Relaxed structures from a DFT study of the etch step Cl2(g) → Cl (on 1 As) + Cl (on 1 Ga) (Cl2 breaking its Cl-Cl bond) on bare GaAs(110)

They can include metastable forms and reference structures, such as a clean host or a free molecule. Learned potentials proposed many of the starting structures, and made any amorphous part.

A slab (30 As and 30 Ga atoms), relaxed in r2SCAN+rVV10 with the first 24 atoms held:
60
Lattice="11.9803 0 0 0 11.2952 0 0 0 25" pbc="T T F"
As 1.997 1.584 6
As 5.99 1.583 6.001
As 9.984 1.584 6
As 1.997 7.231 6
As 5.99 7.231 6
As 9.984 7.231 6
Ga 0 0.397 6.671
Ga 3.993 0.396 6.671
Ga 7.987 0.396 6.671
Ga 0 6.044 6.671
Ga 3.993 6.044 6.671
Ga 7.987 6.044 6.671
Ga 1.996 2.787 8.159
Ga 5.99 2.787 8.159
Ga 9.984 2.787 8.159
As 0 4.211 8.239
As 3.993 4.21 8.239
As 7.987 4.21 8.239
Ga 1.997 8.434 8.158
Ga 5.99 8.434 8.159
Ga 9.984 8.434 8.158
As 0 9.858 8.238
As 3.993 9.858 8.238
As 7.987 9.858 8.238
As 1.997 1.432 10.231
As 5.99 1.432 10.231
As 9.984 1.431 10.231
Ga 0 5.645 10.234
Ga 3.994 5.646 10.233
Ga 7.987 5.646 10.233
As 1.997 7.08 10.231
As 5.99 7.08 10.232
As 9.984 7.08 10.231
Ga 0 11.292 10.233
Ga 3.994 11.293 10.232
Ga 7.987 11.292 10.233
As 0 4.21 12.227
As 3.993 4.211 12.227
As 7.987 4.21 12.227
As 0.001 9.858 12.227
As 3.994 9.858 12.227
As 7.987 9.858 12.227
Ga 1.997 2.787 12.302
Ga 5.989 2.787 12.303
Ga 9.984 2.787 12.302
Ga 1.998 8.435 12.302
Ga 5.991 8.435 12.304
Ga 9.984 8.435 12.302
Ga 0 0.399 13.792
Ga 3.993 0.399 13.792
Ga 7.987 0.399 13.792
Ga 3.992 6.047 13.792
Ga 7.987 6.046 13.791
Ga 11.979 6.048 13.792
As 1.997 1.586 14.462
As 5.99 1.586 14.463
As 9.984 1.587 14.462
As 1.996 7.234 14.462
As 5.99 7.233 14.462
As 9.983 7.234 14.462

A slab (30 As, 2 Cl and 30 Ga atoms), relaxed in r2SCAN+rVV10 with the first 24 atoms held:
62
Lattice="11.9803 0 0 0 11.2952 0 0 0 25" pbc="T T F"
As 1.997 1.584 6
As 5.99 1.583 6.001
As 9.984 1.584 6
As 1.997 7.231 6
As 5.99 7.231 6
As 9.984 7.231 6
Ga 0 0.397 6.671
Ga 3.993 0.396 6.671
Ga 7.987 0.396 6.671
Ga 0 6.044 6.671
Ga 3.993 6.044 6.671
Ga 7.987 6.044 6.671
Ga 1.996 2.787 8.159
Ga 5.99 2.787 8.159
Ga 9.984 2.787 8.159
As 0 4.211 8.239
As 3.993 4.21 8.239
As 7.987 4.21 8.239
Ga 1.997 8.434 8.158
Ga 5.99 8.434 8.159
Ga 9.984 8.434 8.158
As 0 9.858 8.238
As 3.993 9.858 8.238
As 7.987 9.858 8.238
As 2.001 1.401 10.203
As 5.992 1.434 10.231
As 9.981 1.427 10.229
Ga 0.006 5.641 10.241
Ga 3.99 5.653 10.232
Ga 7.987 5.657 10.229
As 1.993 7.09 10.243
As 5.985 7.09 10.236
As 9.988 7.088 10.241
Ga 4.009 11.283 10.226
Ga 7.983 11.29 10.236
Ga 11.969 11.28 10.242
Ga 2.039 2.781 12.22
As 0.01 4.178 12.239
As 4.01 4.221 12.232
As 7.992 4.218 12.212
As 3.976 9.882 12.216
As 7.972 9.865 12.237
Ga 6.004 2.793 12.3
Ga 9.971 2.78 12.298
Ga 1.993 8.438 12.333
Ga 5.974 8.441 12.32
Ga 9.978 8.444 12.322
As 11.976 9.873 12.256
Ga 7.937 0.405 13.805
Ga 11.911 0.44 13.8
Ga 0.008 6.036 13.784
Ga 3.988 6.06 13.815
Ga 7.981 6.051 13.78
Ga 4.03 0.343 13.878
As 5.973 1.642 14.475
As 9.921 1.611 14.475
As 1.916 1.672 14.484
As 1.983 7.231 14.484
As 5.995 7.239 14.474
As 9.987 7.216 14.459
Cl 2.948 10.795 15.781
Cl 3.898 9.146 17.052

A slab (30 As, 2 Cl and 30 Ga atoms), relaxed in r2SCAN+rVV10 with the first 24 atoms held:
62
Lattice="11.9803 0 0 0 11.2952 0 0 0 25" pbc="T T F"
As 1.997 1.584 6
As 5.99 1.583 6.001
As 9.984 1.584 6
As 1.997 7.231 6
As 5.99 7.231 6
As 9.984 7.231 6
Ga 0 0.397 6.671
Ga 3.993 0.396 6.671
Ga 7.987 0.396 6.671
Ga 0 6.044 6.671
Ga 3.993 6.044 6.671
Ga 7.987 6.044 6.671
Ga 1.996 2.787 8.159
Ga 5.99 2.787 8.159
Ga 9.984 2.787 8.159
As 0 4.211 8.239
As 3.993 4.21 8.239
As 7.987 4.21 8.239
Ga 1.997 8.434 8.158
Ga 5.99 8.434 8.159
Ga 9.984 8.434 8.158
As 0 9.858 8.238
As 3.993 9.858 8.238
As 7.987 9.858 8.238
As 2.013 1.404 10.216
As 5.992 1.422 10.217
As 9.977 1.428 10.237
Ga 0.014 5.654 10.218
Ga 3.987 5.657 10.225
Ga 7.968 5.655 10.22
As 1.996 7.097 10.239
As 5.983 7.094 10.247
As 9.98 7.063 10.204
Ga 11.979 11.289 10.246
Ga 4.008 11.267 10.251
Ga 7.983 11.277 10.262
As 0.006 4.129 12.145
As 3.992 4.209 12.191
As 7.988 4.187 12.189
Ga 9.948 8.547 12.158
Ga 2.024 2.739 12.284
Ga 5.972 2.758 12.29
Ga 2.005 8.453 12.313
Ga 6.03 8.461 12.321
As 0.006 9.88 12.27
As 4.009 9.872 12.286
As 7.97 9.946 12.306
Ga 9.964 2.71 12.364
Ga 0.279 5.87 13.731
Ga 4.013 0.454 13.846
Ga 7.755 5.925 13.822
Ga 4.017 6.007 13.785
Ga 11.933 0.426 13.862
As 10.043 6.9 14.043
Ga 7.922 0.206 14.253
As 5.971 1.685 14.448
As 1.98 1.605 14.465
As 9.948 1.596 14.518
As 2.051 7.236 14.503
As 5.942 7.269 14.536
Cl 10.353 8.184 15.777
Cl 7.635 10.218 16.021
